Relaxed structures: Pnma Cs2S(100) on I-42d ZnSiAs2(100)

1 cell of Cs2S(100) on 1 of ZnSiAs2(100), with [010] along [010]; the film is strained by +4.7% and +4.4% in the plane and −5.6% along its normal. The learned potential PET-MAD placed the film on the substrate, for up to three pairs of terminations. DFT then relaxed up to 6 Å on each side of the interface, with the rest of the substrate held and the rest of the film rigid, and the same atoms of each slab alone.

The interface (32 As, 20 Cs, 10 S, 16 Si and 16 Zn atoms), relaxed in r2SCAN+rVV10:
94
Lattice="5.5918 0 0 0 10.9018 0 0 0 57.6" pbc="T T F"
As 1.087 0.588 7.012
As 4.821 9.709 7.165
Si 2.855 10.704 8.489
Si 0.398 8.126 8.643
Zn 0.359 2.205 8.67
Zn 2.111 6.354 8.802
As 4.02 1.402 9.826
As 1.393 4.137 9.838
As 4.31 6.88 9.811
As 1.541 9.562 10.083
Si 5.543 5.436 11.237
Zn 5.534 0.068 11.276
Si 2.773 2.779 11.263
Zn 2.883 8.112 11.371
As 4.194 4.088 12.61
As 1.468 1.363 12.68
As 1.327 6.814 12.68
As 4.194 9.539 12.751
Si 2.796 0 14.078
Zn 0 2.725 14.078
Zn 2.796 5.451 14.078
Si 0 8.176 14.078
As 1.398 9.539 15.405
As 4.123 1.363 15.476
As 1.398 4.088 15.547
As 4.264 6.814 15.476
Zn 0 0 16.874
Si 2.796 2.725 16.874
Si 0 5.451 16.874
Zn 2.796 8.176 16.874
As 4.194 4.088 18.201
As 1.468 1.363 18.272
As 1.327 6.814 18.272
As 4.194 9.539 18.342
Si 2.796 0 19.67
Zn 0 2.725 19.67
Zn 2.796 5.451 19.67
Si 0 8.176 19.67
As 1.398 9.539 20.997
As 4.123 1.363 21.068
As 1.398 4.088 21.138
As 4.264 6.814 21.068
Zn 0 0 22.466
Si 2.796 2.725 22.466
Si 0 5.451 22.466
Zn 2.796 8.176 22.466
As 4.152 4.113 23.774
As 1.529 1.278 23.878
As 1.329 6.864 23.876
As 4.217 9.526 23.948
Zn 5.504 2.627 25.096
Zn 2.831 5.54 25.281
Si 0.023 8.235 25.318
Si 2.883 10.842 25.345
As 1.242 4.095 26.416
As 4.12 1.416 26.718
As 4.363 6.846 26.733
As 1.413 9.574 26.765
Zn 0.712 0.915 27.783
Si 2.414 2.666 27.836
Zn 2.419 7.607 27.914
Si 5.554 5.24 28.029
As 3.59 4.235 29.309
As 1.723 5.957 29.562
Cs 3.731 0.625 30.655
Cs 0.975 8.794 31.821
S 0.964 1.393 32.318
S 3.791 7.305 32.855
Cs 3.799 3.849 33.02
Cs 3.804 10.27 34.446
Cs 1.004 6.28 34.71
Cs 1.006 1.96 35.703
S 1.005 9.394 36.345
S 3.804 3.942 36.576
Cs 3.8 7.392 37.193
Cs 3.803 0.891 38.296
Cs 1.007 4.697 38.621
Cs 1.004 9.101 39.726
S 1.006 1.647 40.344
S 3.797 7.099 40.575
Cs 3.803 3.65 41.193
Cs 3.798 10.15 42.295
Cs 1.003 6.343 42.62
Cs 1.005 1.941 43.722
S 1.005 9.394 44.339
S 3.804 3.942 44.57
Cs 3.805 7.374 45.229
Cs 3.804 0.85 46.157
Cs 1.008 4.801 46.513
Cs 1.009 9.331 47.829
S 1.002 1.82 48.036
S 3.795 6.916 48.64
Cs 3.8 3.273 49.181
Cs 1.004 6.366 50.396

The strained slab of Pnma Cs2S(100) alone (20 Cs and 10 S atoms), relaxed in r2SCAN+rVV10:
30
Lattice="5.5918 0 0 0 10.9018 0 0 0 33.6" pbc="T T F"
Cs 3.812 0.866 6.935
Cs 1.013 8.754 8.156
S 1.015 1.435 8.601
S 3.808 7.266 9.198
Cs 3.809 3.87 9.444
Cs 3.809 10.235 10.759
Cs 1.012 6.303 11.094
Cs 1.016 1.934 12.024
S 1.015 9.393 12.684
S 3.813 3.941 12.915
Cs 3.809 7.391 13.532
Cs 3.812 0.89 14.635
Cs 1.016 4.696 14.96
Cs 1.013 9.099 16.064
S 1.015 1.646 16.683
S 3.806 7.098 16.913
Cs 3.812 3.648 17.532
Cs 3.808 10.149 18.634
Cs 1.012 6.341 18.958
Cs 1.014 1.94 20.061
S 1.015 9.393 20.678
S 3.813 3.941 20.909
Cs 3.814 7.372 21.567
Cs 3.813 0.849 22.496
Cs 1.018 4.8 22.851
Cs 1.018 9.329 24.168
S 1.011 1.819 24.375
S 3.804 6.915 24.979
Cs 3.809 3.272 25.52
Cs 1.013 6.364 26.735

The interface (32 As, 20 Cs, 10 S, 16 Si and 16 Zn atoms), relaxed in r2SCAN+rVV10:
94
Lattice="5.5918 0 0 0 10.9018 0 0 0 57.6" pbc="T T F"
As 1.087 0.588 6.59
As 4.821 9.709 6.743
Si 2.855 10.704 8.067
Zn 0.359 2.205 8.248
Si 0.398 8.126 8.221
Zn 2.111 6.354 8.38
As 4.02 1.402 9.404
As 1.393 4.137 9.416
As 4.31 6.88 9.389
As 1.541 9.562 9.661
Si 2.773 2.779 10.841
Si 5.543 5.436 10.815
Zn 5.534 0.068 10.855
Zn 2.883 8.112 10.949
As 4.194 4.088 12.188
As 1.468 1.363 12.258
As 1.327 6.814 12.258
As 4.194 9.539 12.329
Si 2.796 0 13.656
Zn 0 2.725 13.656
Zn 2.796 5.451 13.656
Si 0 8.176 13.656
As 1.398 9.539 14.984
As 4.123 1.363 15.054
As 1.398 4.088 15.125
As 4.264 6.814 15.054
Zn 0 0 16.452
Si 2.796 2.725 16.452
Si 0 5.451 16.452
Zn 2.796 8.176 16.452
As 1.468 1.363 17.85
As 4.194 4.088 17.779
As 1.327 6.814 17.85
As 4.194 9.539 17.921
Si 2.796 0 19.248
Zn 0 2.725 19.248
Zn 2.796 5.451 19.248
Si 0 8.176 19.248
As 4.123 1.363 20.646
As 4.264 6.814 20.646
As 1.398 9.539 20.575
As 1.398 4.088 20.716
Zn 0 0 22.044
Si 2.796 2.725 22.044
Si 0 5.451 22.044
Zn 2.796 8.176 22.044
As 4.158 4.109 23.355
As 1.338 6.854 23.448
As 1.52 1.289 23.456
As 4.212 9.532 23.515
Zn 5.49 2.623 24.7
Zn 2.826 5.519 24.859
Si 0.034 8.239 24.864
Si 2.878 10.854 24.912
As 1.265 4.062 26.019
As 4.098 1.407 26.319
As 4.381 6.849 26.278
As 1.401 9.588 26.305
Zn 0.682 0.895 27.35
Zn 2.453 7.672 27.414
Si 2.41 2.634 27.483
Si 5.572 5.258 27.58
As 3.615 4.264 28.906
As 1.764 6.03 29.051
Cs 0.834 3.531 31.64
Cs 0.986 7.886 32.286
S 3.792 5.651 33.235
S 0.897 0.313 33.296
Cs 3.699 2.109 34.008
Cs 3.791 8.829 34.965
Cs 0.987 5.016 35.381
Cs 0.972 0.564 36.64
S 0.976 8.023 37.157
S 3.775 2.571 37.388
Cs 3.771 6.021 38.004
Cs 3.774 10.422 39.108
Cs 0.978 3.325 39.433
Cs 0.975 7.729 40.537
S 0.977 0.276 41.156
S 3.768 5.727 41.386
Cs 3.774 2.278 42.005
Cs 3.769 8.779 43.107
Cs 0.974 4.971 43.431
Cs 0.976 0.57 44.534
S 0.976 8.023 45.151
S 3.775 2.571 45.382
Cs 3.774 6.018 45.901
Cs 3.779 10.513 47.198
Cs 0.988 3.365 47.578
Cs 0.979 7.556 48.526
S 3.77 5.816 49.28
S 0.97 0.239 49.486
Cs 3.782 2.622 50.393
Cs 3.774 9.085 50.87

The strained slab of Pnma Cs2S(100) alone (20 Cs and 10 S atoms), relaxed in r2SCAN+rVV10:
30
Lattice="5.5918 0 0 0 10.9018 0 0 0 33.6" pbc="T T F"
Cs 1.009 3.594 7.264
Cs 0.994 8 7.781
S 3.789 5.619 8.586
S 1.004 0.337 8.788
Cs 3.797 2.067 9.557
Cs 3.788 8.783 10.515
Cs 0.99 5.011 10.906
Cs 0.996 0.536 12.158
S 0.993 7.986 12.694
S 3.791 2.533 12.925
Cs 3.787 5.984 13.542
Cs 3.79 10.384 14.645
Cs 0.994 3.288 14.971
Cs 0.991 7.692 16.075
S 0.993 0.239 16.694
S 3.784 5.69 16.924
Cs 3.79 2.241 17.542
Cs 3.785 8.741 18.645
Cs 0.99 4.934 18.969
Cs 0.992 0.532 20.072
S 0.993 7.986 20.689
S 3.791 2.533 20.919
Cs 3.79 5.981 21.438
Cs 3.795 10.476 22.736
Cs 1.004 3.328 23.116
Cs 0.995 7.519 24.064
S 3.786 5.779 24.817
S 0.986 0.202 25.023
Cs 3.798 2.585 25.931
Cs 3.79 9.048 26.408
